Relaxed structures from a DFT study of a Si dangling bond (backed by two Si and one O) near the interface of HfO2/SiO2 on Si(001)

They can include metastable forms and reference structures, such as a clean host or a free molecule. Learned potentials proposed many of the starting structures, and made any amorphous part.

A reaction's end (FH5Hf33O130Si122), relaxed in r2SCAN:
291
Lattice="10.8885 0 0 0 10.8885 0 1.0762 -0.3654 37.9438" pbc="T T T"
O 2.871 2.709 0.127
H 5.789 0.047 0.222
O 8.284 8.14 0.181
Si 4.035 3.849 0.277
Si 9.45 9.273 0.253
Si 1.588 1.738 0.398
Si 1.908 6.957 0.391
Si 4.009 9.299 0.371
Si 7.2 6.965 0.473
Si 7.574 1.862 0.555
Si 9.225 3.627 0.597
H 5.628 0.087 0.948
Si 2.804 0.033 1.57
Si 5.695 2.798 1.639
Si 0.197 8.124 1.551
Si 8.491 0.04 1.702
Si 3.008 5.426 1.726
Si 5.602 8.167 1.698
Si 8.308 5.4 1.798
Si 0.113 2.766 1.853
Si 4.262 1.374 2.942
Si 9.76 6.796 3.019
Si 1.517 9.518 2.977
Si 7.016 9.564 3.007
Si 1.556 4.14 3.088
Si 4.325 6.792 3.11
Si 9.788 1.295 3.189
Si 6.925 4.113 3.155
Si 5.618 0.021 4.356
Si 2.928 2.719 4.374
Si 8.346 2.706 4.431
Si 0.205 5.485 4.443
Si 2.902 8.184 4.371
Si 8.376 8.173 4.366
Si 5.634 5.469 4.526
Si 0.256 10.829 4.483
Si 4.277 9.539 5.748
Si 1.603 1.359 5.787
Si 6.972 1.357 5.763
Si 4.247 4.074 5.794
Si 9.725 4.086 5.776
Si 1.562 6.843 5.777
Si 7.041 6.837 5.803
Si 9.723 9.498 5.785
Si 8.352 -0.004 7.106
Si 0.209 2.721 7.128
Si 5.632 2.723 7.13
Si 2.904 5.466 7.128
Si 5.648 8.191 7.135
Si 2.947 0.009 7.156
Si 8.382 5.448 7.159
Si 11.083 8.157 7.155
Si 4.309 1.375 8.519
Si 9.708 1.357 8.473
Si 1.555 4.111 8.489
Si 6.991 4.078 8.494
Si 4.285 6.805 8.49
Si 9.736 6.805 8.533
Si 1.561 9.523 8.496
Si 7.019 9.545 8.5
Si 11.049 -0.025 9.828
Si 2.949 2.78 9.835
Si 5.688 0.023 9.868
Si 8.341 2.704 9.851
Si 5.641 5.442 9.86
Si 11.09 5.439 9.883
Si 2.941 8.175 9.856
Si 8.36 8.175 9.876
Si 1.555 1.377 11.073
Si 9.677 4.081 11.197
Si 1.577 6.816 11.22
Si 6.982 6.812 11.224
Si 4.346 9.533 11.198
Si 7.021 1.356 11.289
Si 4.311 4.102 11.274
Si 9.699 9.533 11.268
Si 2.96 0.083 12.406
Si 11.055 2.653 12.435
Si 2.958 5.512 12.608
Si 8.333 5.458 12.581
Si 5.673 8.18 12.634
Si 11.103 8.171 12.583
Si 8.324 -0.041 12.7
Si 5.672 2.727 12.662
Si 1.523 4.037 13.715
Si 1.662 9.605 13.754
Si 4.273 1.309 13.936
Si 9.781 1.322 13.933
Si 9.727 6.812 13.939
Si 7.007 4.117 14.038
Si 4.247 6.916 14.052
Si 6.996 9.479 14.161
Si 2.619 2.516 15.073
Si 10.934 5.179 15.08
Si 0.553 0.183 15.174
Si 8.724 2.964 15.197
Si 3.273 8.771 15.23
Si 5.088 10.398 15.248
Si 5.843 5.765 15.319
Si 8.236 7.844 15.468
O 1.563 1.389 15.62
O 9.84 4.081 15.687
O 7.054 6.763 15.774
H 0.839 5.807 16.16
O 3.051 3.336 16.409
O 8.177 2.183 16.526
H 5.363 -0.056 16.648
O 11.193 10.247 16.575
O 5.098 5.416 16.727
O 2.484 8.651 16.697
O 8.906 8.101 16.955
Si 1.279 9.362 17.547
O 6.473 3.562 17.883
Si 7.853 2.724 18.017
Si 2.586 3.386 17.959
O 10.024 5.917 17.988
O 1.062 3.981 18.08
Si 5.307 4.655 18.128
Si 9.781 7.507 18.198
O 11.22 8.246 18.235
O 9.219 3.477 18.51
O 2.678 1.899 18.564
O 3.822 4.213 18.642
Si 10.496 4.501 18.649
O 1.96 10.263 18.706
O 7.432 1.52 18.983
O 5.943 5.58 19.297
Si 2.068 0.769 19.529
O 8.999 7.746 19.63
O 0.569 1.294 19.895
O 6.666 10.083 19.989
O 10.724 4.759 20.219
Si 7.531 0.557 20.263
O 9.13 0.273 20.433
Si 6.388 5.199 20.81
O 2.936 0.596 20.877
Si 10.389 1.048 21.056
O 7.832 4.543 21.081
Si 9.199 8.003 21.224
Hf 6 8.813 21.321
O 5.287 4.166 21.442
O 6.385 6.674 21.51
O 10.372 8.965 21.579
O 7.084 1.218 21.659
O 3.255 5.77 21.664
Hf 9.72 4.478 21.83
O 10.031 2.432 21.901
O 4.146 8.244 21.877
O 9.325 6.594 22.08
O 7.862 8.584 22.056
O 2.854 3.154 22.172
Si 3.891 4.378 22.196
O 1.55 7.706 22.153
O 11.038 0.292 22.338
Si 3.015 7.197 22.37
O 5.39 10.293 22.583
Hf 3.153 1.046 22.791
O 11.294 4.825 23.146
Hf 0.693 9.246 23.123
Hf 7.586 6.651 23.334
O 2.584 9.968 23.289
Hf 6.581 0.86 23.545
O 4.907 1.972 23.589
O 1.592 1.823 23.733
O 6.473 5.023 23.819
O 3.841 4.615 23.852
Hf 10.436 1.551 23.96
O 8.411 1.995 24.01
O 8.862 4.878 23.95
O 3.349 7.222 24.045
O 5.881 7.631 24.035
Hf 4.438 9.208 24.131
Hf 1.847 3.838 24.174
Hf 10.432 6.045 24.733
O 11.463 7.841 24.66
O 10.637 10.613 24.735
O 8.732 7.466 24.788
O 6.222 10.157 24.898
Hf 7.505 3.62 25.012
Hf 5.043 5.938 24.983
O 3.72 0.346 25.059
O 11.003 3.083 25.259
O 1.382 5.492 25.465
O 6.584 1.683 25.552
Hf 4.545 2.21 25.725
O 2.72 3.021 25.899
O 5.59 4.024 25.93
Hf 2.158 7.328 26.008
O 3.719 8.782 26.032
O 6.701 6.285 26.322
O 3.762 6.036 26.505
O 8.604 9.782 26.523
O 9.792 6.007 26.606
Hf 6.819 -0.236 26.764
O 1.459 0.785 26.849
Hf 8.3 7.599 26.784
Hf 10.524 10.429 26.789
O 7.999 3.77 26.904
O 1.285 9.131 26.868
Hf 3.024 10.483 26.908
O 9.928 1.462 27.033
Hf 0.943 2.725 27.157
O 4.695 0.898 27.355
O 6.499 8.826 27.565
Hf 6.512 4.928 27.892
O 9.978 7.959 28.016
O 1.945 6.912 28.068
O 7.271 1.142 28.195
O 10.395 3.925 28.197
O 2.246 3.804 28.316
Hf 8.88 2.508 28.374
O 4.908 3.676 28.453
Hf 3.382 5.485 28.489
O 8.027 6.185 28.545
Hf 9.96 5.867 28.747
O 5.227 6.4 28.848
O 2.781 9.725 28.868
O 10.626 10.345 28.873
Hf 0.84 8.524 28.975
Hf 5.601 1.888 29.206
O 0.936 1.878 29.342
O 7.302 3.481 29.401
Hf 5.768 8.338 29.399
O 5.412 10.492 29.664
O 3.733 1.512 29.899
O 11.073 6.952 30.11
Hf 2.367 2.981 30.195
O 9.289 1.898 30.268
O 2.915 5.127 30.377
O 7.385 8.215 30.376
Hf 3.608 10.366 30.528
Hf 10.907 0.504 30.581
O 9.541 4.687 30.72
O 4.412 8.482 30.907
O 0.934 9.374 30.883
O 5.854 2.513 31.237
Hf 7.934 3.259 31.39
O 1.948 0.866 31.604
O 1.061 3.705 31.636
Si 10.584 4.525 31.934
Si 7.715 8.413 31.945
O 3.507 3.391 32.069
O 7.072 4.94 32.069
Hf 11.17 7.885 32.138
O 9.178 7.852 32.202
O 9.887 0.101 32.268
O 2.401 7.228 32.269
O 7.469 9.96 32.323
Si 4.834 2.605 32.512
Hf 2.522 5.198 32.452
O 7.814 1.716 32.614
O 11.243 5.831 32.606
O 3.206 9.844 32.713
O 6.506 7.599 32.762
Si 8.417 0.259 32.917
O 4.26 1.122 32.881
O 4.725 5.953 32.947
Si 2.745 0.484 32.994
O 9.764 3.613 33.035
Hf 4.055 7.964 32.987
Si 6.376 5.946 33.09
O 5.445 3.315 33.848
O 11.196 8.734 33.93
O 1.919 0.792 34.311
O 2.417 5.186 34.413
O 8.283 0.099 34.543
O 7.188 5.836 34.501
Si 9.988 3.47 34.696
O 3.406 7.588 34.837
O 11.503 2.899 35.051
O 8.768 2.571 35.208
O 9.663 4.949 35.247
O 9.244 7.49 35.238
O 3.488 2.542 35.326
Si 1.95 1.974 35.431
Si 5.115 2.804 35.378
Si 2.415 6.429 35.445
Si 10.747 8.15 35.358
Si 7.832 1.284 35.542
O 6.215 1.589 35.542
Si 8.49 6.071 35.457
O 11.804 6.982 35.724
O 5.425 3.819 36.619
O 10.806 9.227 36.605
O 1.842 1.294 36.899
O 2.796 5.822 36.911
F 5.634 9.391 36.874
O 8.258 0.862 37.033
O 7.882 5.971 36.961
H 10.79 3.697 37.216
O 3.984 7.815 37.931

A reaction's end (FH5Hf33O130Si122), relaxed in r2SCAN:
291
Lattice="10.8885 0 0 0 10.8885 0 1.0762 -0.3654 37.9438" pbc="T T T"
O 2.846 2.721 0.136
O 8.309 8.115 0.184
Si 9.458 9.264 0.249
Si 4.028 3.844 0.273
Si 1.581 1.728 0.413
Si 1.985 7.037 0.37
Si 4.087 9.374 0.398
Si 7.188 6.976 0.485
Si 7.516 1.806 0.587
Si 9.18 3.586 0.611
Si 0.234 8.146 1.539
Si 2.817 0.043 1.601
Si 8.486 0.015 1.712
Si 5.666 2.78 1.652
Si 3.025 5.457 1.708
Si 5.622 8.198 1.734
Si 8.296 5.391 1.791
Si 0.1 2.765 1.854
Si 4.263 1.371 2.968
Si 9.775 6.796 2.994
Si 1.522 9.529 2.994
Si 7.028 9.572 3.039
Si 1.56 4.157 3.067
Si 4.336 6.801 3.119
Si 9.782 1.294 3.193
Si 6.919 4.106 3.155
Si 5.624 0.026 4.378
Si 2.924 2.735 4.372
Si 8.343 2.706 4.436
Si 0.21 5.49 4.434
Si 2.907 8.187 4.38
Si 8.396 8.167 4.366
Si 5.638 5.469 4.531
Si 0.254 10.836 4.492
Si 1.603 1.372 5.788
Si 6.975 1.363 5.778
Si 4.246 4.08 5.798
Si 9.729 4.091 5.771
Si 1.562 6.845 5.779
Si 7.052 6.837 5.803
Si 4.28 9.541 5.759
Si 9.729 9.498 5.793
Si 8.356 -0.002 7.112
Si 0.209 2.728 7.13
Si 5.632 2.73 7.136
Si 2.904 5.471 7.132
Si 5.656 8.191 7.137
Si 2.948 0.017 7.158
Si 8.388 5.45 7.161
Si 11.088 8.159 7.161
Si 4.311 1.379 8.524
Si 9.711 1.361 8.476
Si 1.557 4.115 8.492
Si 6.995 4.083 8.497
Si 4.289 6.808 8.492
Si 9.739 6.808 8.537
Si 1.565 9.528 8.499
Si 7.022 9.547 8.505
Si 11.052 -0.021 9.831
Si 2.951 2.784 9.838
Si 5.689 0.025 9.871
Si 8.343 2.708 9.853
Si 5.644 5.446 9.863
Si 11.093 5.444 9.887
Si 2.946 8.18 9.858
Si 8.363 8.177 9.88
Si 1.558 1.38 11.077
Si 9.679 4.085 11.199
Si 1.58 6.821 11.222
Si 6.984 6.816 11.228
Si 4.349 9.536 11.202
Si 7.023 1.359 11.291
Si 4.313 4.105 11.276
Si 9.702 9.537 11.271
Si 2.962 0.086 12.409
Si 11.057 2.656 12.437
Si 2.961 5.515 12.61
Si 8.335 5.462 12.582
Si 5.676 8.183 12.638
Si 11.106 8.175 12.585
Si 8.326 -0.038 12.702
Si 5.673 2.729 12.664
Si 1.525 4.041 13.716
Si 1.665 9.609 13.756
Si 4.275 1.312 13.94
Si 9.783 1.325 13.934
Si 9.73 6.816 13.94
Si 7.008 4.121 14.038
Si 4.249 6.919 14.055
Si 6.998 9.483 14.164
Si 2.62 2.519 15.074
Si 10.936 5.184 15.081
Si 0.555 0.187 15.176
Si 8.726 2.969 15.195
Si 3.274 8.773 15.232
Si 5.845 5.767 15.321
Si 5.09 10.401 15.252
Si 8.238 7.847 15.469
O 1.565 1.393 15.624
O 9.842 4.085 15.688
O 7.056 6.766 15.776
H 0.841 5.81 16.162
O 3.052 3.343 16.408
O 8.176 2.189 16.523
O 11.194 10.249 16.576
H 5.364 -0.054 16.652
O 5.103 5.418 16.73
O 2.483 8.65 16.699
O 8.907 8.103 16.957
Si 1.279 9.363 17.548
O 6.473 3.562 17.892
Si 7.855 2.726 18.015
Si 2.588 3.389 17.958
O 10.026 5.918 17.99
O 1.064 3.982 18.084
Si 5.308 4.657 18.132
Si 9.781 7.508 18.199
O 11.219 8.249 18.238
O 9.22 3.478 18.51
O 2.683 1.9 18.56
O 3.822 4.216 18.644
Si 10.497 4.502 18.651
O 1.961 10.265 18.705
O 7.439 1.514 18.974
O 5.942 5.581 19.303
Si 2.072 0.772 19.525
O 8.996 7.742 19.631
O 0.573 1.302 19.889
O 6.676 10.078 19.98
O 10.722 4.759 20.221
Si 7.539 0.554 20.254
O 9.138 0.271 20.428
Si 6.386 5.196 20.816
O 2.938 0.597 20.873
Si 10.396 1.048 21.051
O 7.831 4.54 21.085
Si 9.196 7.999 21.224
Hf 6.003 8.811 21.311
O 5.287 4.161 21.448
O 6.383 6.669 21.518
O 7.09 1.217 21.648
O 10.368 8.963 21.576
O 3.258 5.764 21.666
Hf 9.719 4.478 21.832
O 10.032 2.429 21.899
O 4.153 8.24 21.887
O 9.322 6.592 22.083
O 1.554 7.706 22.142
O 7.859 8.582 22.057
O 2.846 3.154 22.173
Si 3.889 4.372 22.201
O 11.051 0.292 22.329
Si 3.017 7.192 22.369
O 5.397 10.289 22.57
Hf 3.145 1.044 22.789
O 11.29 4.826 23.15
Hf 0.693 9.24 23.115
Hf 7.584 6.648 23.339
O 2.583 9.964 23.284
Hf 6.58 0.864 23.532
O 4.903 1.972 23.574
O 1.588 1.823 23.739
O 6.473 5.018 23.832
O 3.841 4.607 23.858
Hf 10.432 1.555 23.951
O 8.407 2.001 24.008
O 8.86 4.875 23.956
O 3.347 7.212 24.043
O 5.883 7.624 24.05
Hf 4.442 9.203 24.118
Hf 1.842 3.838 24.178
O 11.457 7.832 24.65
Hf 10.426 6.038 24.745
O 10.618 10.609 24.717
O 8.725 7.458 24.802
O 6.226 10.16 24.882
O 3.722 0.347 25.043
Hf 7.501 3.619 25.024
Hf 5.042 5.932 24.994
O 10.994 3.084 25.259
O 6.579 1.685 25.544
O 1.378 5.488 25.471
Hf 4.538 2.216 25.708
O 2.713 3.02 25.904
O 5.583 4.02 25.941
Hf 2.162 7.326 25.998
O 3.713 8.786 26.013
O 6.696 6.283 26.35
O 3.766 6.036 26.511
O 8.596 9.763 26.535
O 9.775 5.996 26.62
Hf 6.819 -0.233 26.749
O 1.449 0.783 26.835
Hf 8.296 7.589 26.799
O 1.277 9.13 26.846
Hf 10.519 10.431 26.766
O 7.982 3.774 26.923
Hf 3.021 10.485 26.89
O 9.906 1.459 27.019
Hf 0.939 2.726 27.164
O 4.675 0.916 27.345
O 6.442 8.853 27.56
Hf 6.506 4.94 27.927
O 1.955 6.917 28.048
O 9.975 7.94 28.025
O 7.249 1.14 28.194
O 10.377 3.92 28.211
O 2.229 3.819 28.32
Hf 8.862 2.504 28.362
O 4.898 3.708 28.493
Hf 3.392 5.49 28.502
O 8.024 6.188 28.589
Hf 9.965 5.864 28.768
O 2.815 9.694 28.834
O 10.622 10.338 28.843
O 5.23 6.441 28.88
Hf 0.851 8.512 28.944
Hf 5.567 1.866 29.209
O 0.914 1.881 29.31
O 7.297 3.469 29.42
Hf 5.76 8.402 29.417
O 5.376 10.531 29.676
O 3.685 1.516 29.893
O 11.123 6.941 30.097
Hf 2.336 3.001 30.206
O 9.278 1.867 30.263
O 7.485 8.462 30.262
O 2.889 5.145 30.376
Hf 10.89 0.502 30.529
Hf 3.541 10.368 30.536
O 9.523 4.678 30.764
O 0.991 9.403 30.821
O 4.454 8.552 30.971
O 5.857 2.417 31.245
Hf 7.936 3.202 31.388
O 1.855 0.941 31.594
O 1.055 3.724 31.656
Si 7.834 8.311 31.816
O 3.534 3.424 32.034
Si 10.581 4.538 31.974
O 7.011 4.791 32.118
O 9.302 7.86 32.07
Hf 11.312 7.912 32.129
O 9.848 -0.03 32.214
O 2.421 7.248 32.268
Si 4.805 2.563 32.493
Hf 2.544 5.244 32.462
O 6.671 7.429 32.515
O 7.458 9.822 32.525
O 7.825 1.639 32.624
O 11.245 5.85 32.625
O 2.982 9.835 32.651
O 4.17 1.092 32.83
Si 8.48 0.238 32.983
Si 2.64 0.486 32.974
O 4.735 6.029 33.003
O 9.764 3.604 33.074
Si 6.378 5.899 33.068
Hf 4.096 8.075 33.095
H 6.583 9.725 33.127
O 5.415 3.252 33.84
F 5.451 9.453 33.787
O 11.179 8.731 33.932
O 1.847 0.807 34.309
O 2.415 5.181 34.426
O 7.164 5.853 34.496
O 8.324 0.076 34.592
Si 9.968 3.467 34.738
O 3.32 7.622 34.864
O 11.484 2.91 35.1
O 9.208 7.495 35.218
O 3.469 2.507 35.333
O 8.764 2.536 35.254
O 9.61 4.939 35.283
Si 5.095 2.761 35.373
Si 10.72 8.135 35.351
O 6.199 1.544 35.525
Si 1.924 1.963 35.451
Si 8.453 6.081 35.467
Si 2.373 6.428 35.452
Si 7.814 1.259 35.586
O 11.744 6.939 35.721
O 5.427 3.778 36.608
O 10.793 9.215 36.596
O 1.834 1.268 36.913
O 2.8 5.87 36.921
O 7.835 6.011 36.967
O 8.165 0.798 37.079
H 5.811 9.58 37.132
H 10.731 3.637 37.221
O 4.088 7.864 37.872

A reaction's end (FH5Hf33O130Si122), relaxed in r2SCAN:
291
Lattice="10.8885 0 0 0 10.8885 0 1.0762 -0.3654 37.9438" pbc="T T T"
O 2.858 2.738 0.13
O 8.326 8.111 0.186
Si 9.467 9.269 0.249
Si 4.043 3.857 0.273
Si 1.584 1.758 0.401
Si 2.001 7.026 0.373
Si 4.095 9.366 0.446
Si 7.207 6.971 0.48
Si 7.521 1.802 0.554
Si 9.187 3.586 0.595
Si 0.246 8.147 1.53
Si 2.814 0.063 1.589
Si 5.681 2.778 1.638
Si 8.491 0.022 1.701
Si 3.035 5.453 1.718
Si 5.65 8.19 1.744
Si 8.31 5.388 1.787
Si 0.102 2.775 1.851
Si 4.273 1.375 2.959
Si 9.789 6.796 2.988
Si 1.535 9.531 2.986
Si 7.046 9.576 3.041
Si 6.93 4.102 3.148
Si 1.568 4.156 3.071
Si 4.347 6.801 3.123
Si 9.789 1.294 3.185
Si 5.633 0.028 4.373
Si 2.936 2.733 4.37
Si 8.354 2.706 4.432
Si 0.219 5.492 4.434
Si 2.918 8.191 4.378
Si 8.412 8.168 4.364
Si 5.651 5.464 4.528
Si 0.263 10.836 4.485
Si 1.612 1.37 5.784
Si 6.984 1.364 5.775
Si 4.256 4.079 5.797
Si 9.738 4.091 5.769
Si 1.573 6.848 5.777
Si 7.063 6.836 5.798
Si 4.291 9.543 5.757
Si 9.742 9.499 5.791
Si 8.366 -0.003 7.109
Si 0.218 2.728 7.127
Si 5.641 2.73 7.135
Si 2.914 5.472 7.13
Si 5.666 8.191 7.133
Si 2.957 0.017 7.156
Si 8.397 5.45 7.159
Si 0.211 8.161 7.161
Si 4.319 1.379 8.522
Si 9.72 1.361 8.473
Si 1.566 4.115 8.489
Si 7.003 4.083 8.496
Si 4.298 6.809 8.49
Si 9.748 6.808 8.535
Si 1.575 9.529 8.499
Si 7.032 9.547 8.502
Si 11.06 -0.02 9.83
Si 2.959 2.785 9.836
Si 5.698 0.025 9.868
Si 8.351 2.707 9.851
Si 5.652 5.446 9.862
Si 11.102 5.443 9.885
Si 2.955 8.18 9.857
Si 8.371 8.177 9.878
Si 1.566 1.381 11.076
Si 9.687 4.084 11.198
Si 1.588 6.82 11.22
Si 6.993 6.817 11.226
Si 4.357 9.537 11.2
Si 7.03 1.359 11.289
Si 4.321 4.105 11.275
Si 9.709 9.537 11.27
Si 2.97 0.086 12.407
Si 11.064 2.656 12.437
Si 2.968 5.515 12.609
Si 8.343 5.461 12.581
Si 5.683 8.183 12.636
Si 11.113 8.174 12.584
Si 8.332 -0.038 12.701
Si 5.681 2.729 12.662
Si 1.531 4.041 13.717
Si 1.671 9.608 13.754
Si 4.282 1.312 13.939
Si 9.789 1.325 13.933
Si 9.736 6.816 13.94
Si 7.016 4.121 14.036
Si 4.256 6.92 14.053
Si 7.004 9.483 14.163
Si 2.625 2.518 15.074
Si 10.942 5.183 15.082
Si 0.56 0.184 15.173
Si 8.731 2.968 15.196
Si 3.28 8.773 15.231
Si 5.851 5.766 15.319
Si 5.096 10.401 15.251
Si 8.242 7.847 15.468
O 1.571 1.39 15.621
O 9.848 4.083 15.688
O 7.061 6.765 15.775
H 0.846 5.809 16.163
O 3.054 3.338 16.411
O 8.177 2.189 16.523
O 11.198 10.247 16.573
H 5.371 -0.054 16.651
O 5.106 5.413 16.725
O 2.489 8.651 16.697
O 8.911 8.105 16.956
Si 1.284 9.362 17.546
O 6.469 3.555 17.892
Si 7.854 2.724 18.016
Si 2.586 3.389 17.96
O 10.026 5.919 17.988
O 1.062 3.982 18.081
Si 5.308 4.655 18.129
Si 9.784 7.509 18.199
O 11.224 8.247 18.235
O 9.218 3.479 18.509
O 2.677 1.903 18.567
O 3.821 4.218 18.643
Si 10.496 4.503 18.649
O 1.964 10.265 18.704
O 7.441 1.511 18.976
O 5.944 5.58 19.297
Si 2.067 0.77 19.529
O 9.001 7.747 19.63
O 0.566 1.292 19.892
O 6.664 10.081 19.987
O 10.721 4.759 20.22
Si 7.53 0.554 20.261
O 9.128 0.269 20.439
Si 6.384 5.198 20.811
O 2.933 0.596 20.877
Si 10.389 1.046 21.056
O 7.828 4.541 21.083
Si 9.196 8.002 21.225
Hf 5.996 8.811 21.319
O 5.282 4.165 21.441
O 6.381 6.672 21.511
O 10.367 8.965 21.583
O 7.077 1.22 21.653
O 3.251 5.768 21.665
Hf 9.717 4.477 21.83
O 10.029 2.43 21.9
O 4.143 8.243 21.88
O 9.321 6.592 22.08
O 7.857 8.582 22.055
O 2.848 3.154 22.171
Si 3.886 4.376 22.195
O 1.546 7.705 22.153
O 11.041 0.292 22.338
Si 3.01 7.196 22.371
O 5.388 10.29 22.579
Hf 3.147 1.046 22.791
O 11.29 4.825 23.146
Hf 0.69 9.244 23.124
Hf 7.581 6.649 23.334
O 2.581 9.966 23.289
Hf 6.576 0.861 23.54
O 4.901 1.971 23.586
O 1.587 1.823 23.736
O 6.468 5.021 23.82
O 3.837 4.613 23.853
Hf 10.432 1.55 23.959
O 8.406 1.994 24.008
O 8.858 4.877 23.95
O 3.344 7.22 24.046
O 5.877 7.629 24.037
Hf 4.434 9.206 24.128
Hf 1.843 3.839 24.175
Hf 10.427 6.044 24.734
O 11.459 7.839 24.661
O 10.631 10.612 24.733
O 8.727 7.464 24.788
O 6.218 10.158 24.894
Hf 7.501 3.619 25.012
Hf 5.038 5.936 24.984
O 3.714 0.347 25.057
O 10.996 3.084 25.259
O 6.579 1.683 25.548
O 1.377 5.491 25.467
Hf 4.539 2.211 25.722
O 2.714 3.021 25.9
O 5.585 4.023 25.93
Hf 2.153 7.327 26.01
O 3.713 8.783 26.031
O 6.696 6.284 26.323
O 3.756 6.034 26.507
O 8.599 9.779 26.523
O 9.786 6.005 26.608
Hf 6.816 -0.234 26.758
O 1.452 0.785 26.847
Hf 8.295 7.596 26.784
Hf 10.518 10.43 26.789
O 7.992 3.768 26.905
O 1.278 9.13 26.867
Hf 3.017 10.484 26.905
O 9.92 1.462 27.032
Hf 0.935 2.724 27.157
O 4.688 0.9 27.352
O 6.489 8.828 27.558
Hf 6.506 4.926 27.892
O 9.97 7.955 28.018
O 1.942 6.913 28.069
O 7.262 1.142 28.193
O 10.386 3.923 28.2
O 2.237 3.801 28.317
Hf 8.872 2.505 28.377
O 4.901 3.679 28.453
Hf 3.376 5.481 28.491
O 8.02 6.182 28.547
Hf 9.952 5.864 28.75
O 5.219 6.4 28.847
O 2.77 9.731 28.866
O 10.616 10.343 28.872
Hf 0.832 8.521 28.975
Hf 5.593 1.888 29.205
O 0.921 1.876 29.344
O 7.295 3.48 29.402
Hf 5.758 8.342 29.388
O 5.402 10.498 29.663
O 3.722 1.518 29.894
O 11.066 6.947 30.111
Hf 2.351 2.98 30.198
O 9.276 1.892 30.27
O 2.898 5.122 30.378
O 7.374 8.214 30.365
Hf 3.596 10.375 30.523
Hf 10.895 0.499 30.582
O 9.534 4.678 30.731
O 4.396 8.484 30.891
O 0.922 9.371 30.882
O 5.846 2.511 31.236
Hf 7.925 3.253 31.392
O 1.941 0.862 31.6
O 1.048 3.697 31.651
Si 7.705 8.412 31.934
Si 10.571 4.517 31.951
O 3.497 3.388 32.067
O 7.069 4.937 32.071
Hf 11.16 7.878 32.136
O 9.166 7.851 32.196
O 9.875 0.097 32.27
O 2.39 7.222 32.258
O 7.456 9.959 32.307
Si 4.825 2.606 32.51
Hf 2.511 5.194 32.456
O 7.803 1.713 32.62
O 11.231 5.825 32.617
O 6.492 7.597 32.749
O 3.198 9.845 32.712
Si 8.403 0.253 32.917
O 4.252 1.123 32.88
O 4.716 5.947 32.93
Si 2.736 0.486 32.995
Hf 4.053 7.961 32.955
O 9.745 3.608 33.052
Si 6.365 5.944 33.085
O 5.436 3.322 33.842
O 11.191 8.727 33.927
O 1.902 0.816 34.301
O 2.423 5.188 34.419
O 8.26 0.074 34.539
O 7.171 5.846 34.502
Si 9.964 3.454 34.714
O 3.424 7.589 34.81
O 11.493 2.915 35.055
O 8.774 2.521 35.241
O 9.249 7.475 35.236
O 3.481 2.553 35.324
O 9.621 4.926 35.271
Si 1.941 1.993 35.428
Si 5.11 2.805 35.371
Si 2.433 6.442 35.436
Si 10.748 8.143 35.356
O 6.195 1.581 35.52
Si 8.47 6.072 35.464
Si 7.805 1.246 35.553
O 11.82 6.987 35.724
H 3.164 9.522 36.111
H 2.688 10.06 36.3
O 5.435 3.814 36.614
O 10.798 9.227 36.597
O 1.829 1.325 36.903
O 2.859 5.882 36.904
O 8.174 0.796 37.049
O 7.853 6 36.967
F 5.853 9.585 37.065
H 10.752 3.644 37.211
O 4.129 7.851 37.911
